Relaxed crystal structures

YRhO3 (Pnma), relaxed in r2SCAN+rVV10:
{"group": "Pnma", "cell": {"a": 5.751, "b": 7.555, "c": 5.2}, "sites": [["Y", "4c", 0.0845, 0.25, 0.4696], ["Rh", "4a", 0, 0, 0], ["O", "4c", 0.4488, 0.25, 0.6324], ["O", "8d", 0.1903, 0.5609, 0.6759]]}

LaRhO3 (Pnma), relaxed in r2SCAN+rVV10:
{"group": "Pnma", "cell": {"a": 5.724, "b": 7.884, "c": 5.502}, "sites": [["La", "4c", 0.0611, 0.25, 0.4847], ["Rh", "4a", 0, 0, 0], ["O", "4c", 0.478, 0.25, 0.5959], ["O", "8d", 0.2004, 0.5489, 0.6952]]}

YBO3 (Pnma), relaxed in r2SCAN+rVV10:
{"group": "Pnma", "cell": {"a": 6.428, "b": 8.397, "c": 4.404}, "sites": [["Y", "4a", 0, 0, 0], ["B", "4c", 0.1313, 0.25, 0.4692], ["O", "4c", 0.0297, 0.25, 0.1962], ["O", "8d", 0.18, 0.1058, 0.6026]]}

YBO3 (P21/c), relaxed in r2SCAN+rVV10:
{"group": "P2_1/c", "cell": {"a": 7.775, "b": 8.348, "c": 8.762, "beta": 124.19}, "sites": [["Y", "4e", 0.0112, 0.0131, 0.2266], ["Y", "4e", 0.4701, 0.5206, 0.2049], ["B", "4e", 0.1326, 0.2425, 0.5821], ["B", "4e", 0.3654, 0.7331, 0.4491], ["O", "4e", 0.0275, 0.2192, 0.663], ["O", "4e", 0.1809, 0.0973, 0.0717], ["O", "4e", 0.1835, 0.1205, 0.5114], ["O", "4e", 0.2956, 0.6066, 0.3289], ["O", "4e", 0.3394, 0.6081, 0.8899], ["O", "4e", 0.4624, 0.7119, 0.6349]]}

YBO3 (Pnma), relaxed in r2SCAN:
{"group": "Pnma", "cell": {"a": 6.447, "b": 8.389, "c": 4.439}, "sites": [["Y", "4a", 0, 0, 0], ["B", "4c", 0.1322, 0.25, 0.4709], ["O", "4c", 0.0323, 0.25, 0.1987], ["O", "8d", 0.1805, 0.1059, 0.6044]]}

YInO3 (Pnma), relaxed in r2SCAN+rVV10:
{"group": "Pnma", "cell": {"a": 5.806, "b": 8.066, "c": 5.47}, "sites": [["Y", "4c", 0.0661, 0.25, 0.4775], ["In", "4a", 0, 0, 0], ["O", "4c", 0.4314, 0.25, 0.6429], ["O", "8d", 0.1904, 0.5737, 0.6857]]}

YGaO3 (Pnma), relaxed in r2SCAN+rVV10:
{"group": "Pnma", "cell": {"a": 5.523, "b": 7.523, "c": 5.242}, "sites": [["Y", "4c", 0.0672, 0.25, 0.4821], ["Ga", "4a", 0, 0, 0], ["O", "4c", 0.4658, 0.25, 0.6051], ["O", "8d", 0.197, 0.5539, 0.6947]]}

YAlO3 (Pnma), relaxed in r2SCAN+rVV10:
{"group": "Pnma", "cell": {"a": 5.31, "b": 7.362, "c": 5.171}, "sites": [["Y", "4c", 0.052, 0.25, 0.4882], ["Al", "4a", 0, 0, 0], ["O", "4c", 0.479, 0.25, 0.5834], ["O", "8d", 0.2068, 0.544, 0.7065]]}

YCoO3 (Pnma), no spin, relaxed in r2SCAN+rVV10:
{"group": "Pnma", "cell": {"a": 5.396, "b": 7.341, "c": 5.115}, "sites": [["Y", "4c", 0.0695, 0.25, 0.4816], ["Co", "4a", 0, 0, 0], ["O", "4c", 0.475, 0.25, 0.5962], ["O", "8d", 0.1999, 0.5484, 0.6942]]}

YRhO3 (Pnma), relaxed in PBEsol:
{"group": "Pnma", "cell": {"a": 5.745, "b": 7.523, "c": 5.17}, "sites": [["Y", "4c", 0.0863, 0.25, 0.4674], ["Rh", "4a", 0, 0, 0], ["O", "4c", 0.4486, 0.25, 0.6338], ["O", "8d", 0.1905, 0.5612, 0.675]]}

YAlO3 (Pnma), relaxed in PBEsol:
{"group": "Pnma", "cell": {"a": 5.328, "b": 7.364, "c": 5.163}, "sites": [["Y", "4c", 0.0555, 0.25, 0.4867], ["Al", "4a", 0, 0, 0], ["O", "4c", 0.4769, 0.25, 0.587], ["O", "8d", 0.2053, 0.5458, 0.7048]]}
